Relaxed structures from a DFT study of the reaction AsH3(g) → AsH2* + H* (dissociative adsorption) at the two atoms of one dimer (bare Si and bare Si) on clean Si(001)-2×1, with one P atom just under the site

They can include metastable forms and reference structures, such as a clean host or a free molecule. Learned potentials proposed many of the starting structures, and made any amorphous part.

A slab (AsH35PSi111, net moment 1 μB), relaxed in r2SCAN+rVV10 with the first 64 atoms held:
148
Lattice="15.3748 0 0 0 15.3748 0 0 0 25" pbc="T T F"
H 1.922 0.789 6
H 5.766 0.789 6
H 9.609 0.789 6
H 13.453 0.789 6
H 1.922 3.055 6
H 5.766 3.055 6
H 9.609 3.055 6
H 13.453 3.055 6
H 1.922 4.633 6
H 5.766 4.633 6
H 9.609 4.633 6
H 13.453 4.633 6
H 1.922 6.899 6
H 5.766 6.899 6
H 9.609 6.899 6
H 13.453 6.899 6
H 1.922 8.476 6
H 5.766 8.476 6
H 9.609 8.476 6
H 13.453 8.476 6
H 1.922 10.742 6
H 5.766 10.742 6
H 9.609 10.742 6
H 13.453 10.742 6
H 1.922 12.32 6
H 5.766 12.32 6
H 9.609 12.32 6
H 13.453 12.32 6
H 1.922 14.586 6
H 5.766 14.586 6
H 9.609 14.586 6
H 13.453 14.586 6
Si 1.922 1.922 6.968
Si 5.766 1.922 6.968
Si 9.609 1.922 6.968
Si 13.453 1.922 6.968
Si 1.922 5.766 6.968
Si 5.766 5.766 6.968
Si 9.609 5.766 6.968
Si 13.453 5.766 6.968
Si 1.922 9.609 6.968
Si 5.766 9.609 6.968
Si 9.609 9.609 6.968
Si 13.453 9.609 6.968
Si 1.922 13.453 6.968
Si 5.766 13.453 6.968
Si 9.609 13.453 6.968
Si 13.453 13.453 6.968
Si 0 1.922 8.327
Si 3.844 1.922 8.327
Si 7.687 1.922 8.327
Si 11.531 1.922 8.327
Si 0 5.766 8.327
Si 3.844 5.766 8.327
Si 7.687 5.766 8.327
Si 11.531 5.766 8.327
Si 0 9.609 8.327
Si 3.844 9.609 8.327
Si 7.687 9.609 8.327
Si 11.531 9.609 8.327
Si 0 13.453 8.327
Si 3.844 13.453 8.327
Si 7.687 13.453 8.327
Si 11.531 13.453 8.327
Si 3.902 -0.001 9.682
Si 7.672 0 9.688
Si 11.585 -0.001 9.688
Si 15.355 0 9.685
Si 3.869 3.846 9.686
Si 7.636 3.841 9.679
Si 11.556 3.844 9.683
Si 15.326 3.844 9.682
Si 3.903 7.686 9.674
Si 7.669 7.69 9.676
Si 11.582 7.685 9.686
Si 15.358 7.687 9.682
Si 3.858 11.535 9.683
Si 7.628 11.531 9.688
Si 11.54 11.529 9.689
Si 15.311 11.53 9.684
Si 1.948 0.001 10.943
Si 1.908 3.845 10.947
Si 9.587 3.808 10.943
Si 1.954 7.69 10.936
Si 1.893 11.535 10.943
Si 9.62 7.696 10.953
Si 9.577 11.531 10.962
Si 9.633 15.364 10.957
Si 5.79 -0.001 11.136
Si 5.755 3.833 11.141
Si 13.436 3.836 11.132
Si 5.795 7.71 11.124
Si 13.477 7.689 11.131
Si 5.732 11.545 11.138
Si 13.421 11.529 11.14
Si 13.478 15.373 11.141
Si 9.641 5.743 12.225
Si 1.923 1.921 12.271
Si 9.616 1.904 12.287
Si 1.959 5.769 12.259
Si 1.916 9.613 12.254
Si 9.59 9.606 12.291
Si 9.603 13.448 12.286
Si 1.915 13.456 12.274
Si 5.762 1.912 12.549
Si 13.454 1.923 12.548
Si 5.774 5.784 12.515
Si 13.471 5.761 12.522
Si 5.727 9.621 12.537
Si 13.444 9.604 12.545
Si 13.444 13.449 12.548
Si 5.761 13.462 12.557
P 7.843 5.732 13.67
Si 3.736 1.813 13.805
Si 11.433 1.805 13.806
Si 0.105 2.03 13.802
Si 7.787 2.048 13.788
Si 0.148 5.676 13.752
Si 11.434 5.839 13.766
Si 3.762 5.899 13.836
Si 3.71 9.49 13.807
Si 11.413 9.505 13.8
Si 0.12 9.696 13.758
Si 7.741 9.743 13.793
Si 0.093 13.342 13.806
Si 7.789 13.378 13.809
Si 3.729 13.563 13.808
Si 11.422 13.553 13.805
Si 8.672 7.722 14.419
Si 8.687 0.034 14.523
Si 10.565 3.832 14.51
Si 2.87 3.855 14.521
Si 2.841 11.527 14.522
Si 10.54 11.531 14.516
Si 0.977 15.371 14.542
Si 0.876 7.689 14.749
Si 0.645 3.866 15.225
Si 8.298 3.937 15.191
Si 10.866 7.646 15.222
Si 0.617 11.509 15.23
Si 8.321 11.543 15.248
Si 3.2 0.001 15.262
Si 3.231 7.702 15.333
Si 10.905 15.37 15.259
H 13.559 7.657 16.728
As 15.061 7.676 16.858
H 15.296 6.522 17.783
H 15.267 8.841 17.776

A slab (AsH35PSi111, net moment 1 μB), relaxed in r2SCAN+rVV10 with the first 64 atoms held:
148
Lattice="15.3748 0 0 0 15.3748 0 0 0 25" pbc="T T F"
H 1.922 0.789 6
H 5.766 0.789 6
H 9.609 0.789 6
H 13.453 0.789 6
H 1.922 3.055 6
H 5.766 3.055 6
H 9.609 3.055 6
H 13.453 3.055 6
H 1.922 4.633 6
H 5.766 4.633 6
H 9.609 4.633 6
H 13.453 4.633 6
H 1.922 6.899 6
H 5.766 6.899 6
H 9.609 6.899 6
H 13.453 6.899 6
H 1.922 8.476 6
H 5.766 8.476 6
H 9.609 8.476 6
H 13.453 8.476 6
H 1.922 10.742 6
H 5.766 10.742 6
H 9.609 10.742 6
H 13.453 10.742 6
H 1.922 12.32 6
H 5.766 12.32 6
H 9.609 12.32 6
H 13.453 12.32 6
H 1.922 14.586 6
H 5.766 14.586 6
H 9.609 14.586 6
H 13.453 14.586 6
Si 1.922 1.922 6.968
Si 5.766 1.922 6.968
Si 9.609 1.922 6.968
Si 13.453 1.922 6.968
Si 1.922 5.766 6.968
Si 5.766 5.766 6.968
Si 9.609 5.766 6.968
Si 13.453 5.766 6.968
Si 1.922 9.609 6.968
Si 5.766 9.609 6.968
Si 9.609 9.609 6.968
Si 13.453 9.609 6.968
Si 1.922 13.453 6.968
Si 5.766 13.453 6.968
Si 9.609 13.453 6.968
Si 13.453 13.453 6.968
Si 0 1.922 8.327
Si 3.844 1.922 8.327
Si 7.687 1.922 8.327
Si 11.531 1.922 8.327
Si 0 5.766 8.327
Si 3.844 5.766 8.327
Si 7.687 5.766 8.327
Si 11.531 5.766 8.327
Si 0 9.609 8.327
Si 3.844 9.609 8.327
Si 7.687 9.609 8.327
Si 11.531 9.609 8.327
Si 0 13.453 8.327
Si 3.844 13.453 8.327
Si 7.687 13.453 8.327
Si 11.531 13.453 8.327
Si 3.906 -0.001 9.681
Si 7.675 -0.001 9.688
Si 11.584 0.001 9.691
Si 15.349 0.001 9.692
Si 3.869 3.847 9.689
Si 7.636 3.841 9.68
Si 11.549 3.844 9.686
Si 15.318 3.843 9.68
Si 3.903 7.686 9.678
Si 7.657 7.69 9.668
Si 11.58 7.683 9.683
Si 15.358 7.686 9.686
Si 3.868 11.532 9.687
Si 7.633 11.531 9.687
Si 11.548 11.532 9.683
Si 15.315 11.533 9.679
Si 1.95 0.002 10.94
Si 1.898 3.845 10.942
Si 1.954 7.689 10.943
Si 9.611 7.69 10.929
Si 1.894 11.535 10.937
Si 9.633 0.006 10.963
Si 9.583 3.816 10.95
Si 9.59 11.53 10.952
Si 5.757 3.829 11.143
Si 13.431 3.831 11.134
Si 5.791 7.705 11.13
Si 13.471 7.685 11.132
Si 5.746 11.532 11.147
Si 13.427 11.541 11.133
Si 5.793 15.373 11.137
Si 13.469 0.008 11.156
Si 9.574 5.758 12.224
Si 1.921 1.923 12.27
Si 9.62 1.914 12.304
Si 1.955 5.768 12.272
Si 1.927 9.615 12.264
Si 9.554 9.602 12.254
Si 1.919 13.454 12.267
Si 9.602 13.451 12.28
Si 5.81 5.774 12.52
Si 13.462 5.758 12.526
Si 13.47 9.611 12.528
Si 5.775 1.91 12.552
Si 13.431 1.932 12.574
Si 5.782 9.612 12.555
Si 5.769 13.457 12.553
Si 13.443 13.453 12.558
Si 11.393 5.714 13.727
P 7.835 5.773 13.695
Si 11.42 9.605 13.74
Si 3.743 1.81 13.797
Si 11.398 1.887 13.831
Si 0.102 2.034 13.802
Si 7.787 2.068 13.813
Si 0.118 5.652 13.799
Si 3.786 5.871 13.82
Si 3.746 9.506 13.795
Si 7.808 9.557 13.803
Si 0.112 9.721 13.801
Si 0.102 13.346 13.802
Si 7.792 13.371 13.815
Si 3.737 13.562 13.801
Si 11.416 13.579 13.818
Si 0.984 0.003 14.534
Si 8.679 0.045 14.546
Si 2.879 3.842 14.539
Si 0.997 7.686 14.523
Si 2.86 11.532 14.538
Si 10.472 11.578 14.537
Si 10.516 7.662 14.717
Si 10.609 3.845 14.877
Si 10.901 0.031 15.236
Si 8.212 3.986 15.207
Si 8.149 7.597 15.167
Si 8.267 11.472 15.181
Si 3.207 0.001 15.258
Si 0.649 3.844 15.263
Si 3.219 7.694 15.253
Si 0.631 11.533 15.264
As 11.344 7.532 16.993
H 12.822 7.514 17.271
H 10.897 6.305 17.726
H 10.896 8.61 17.933
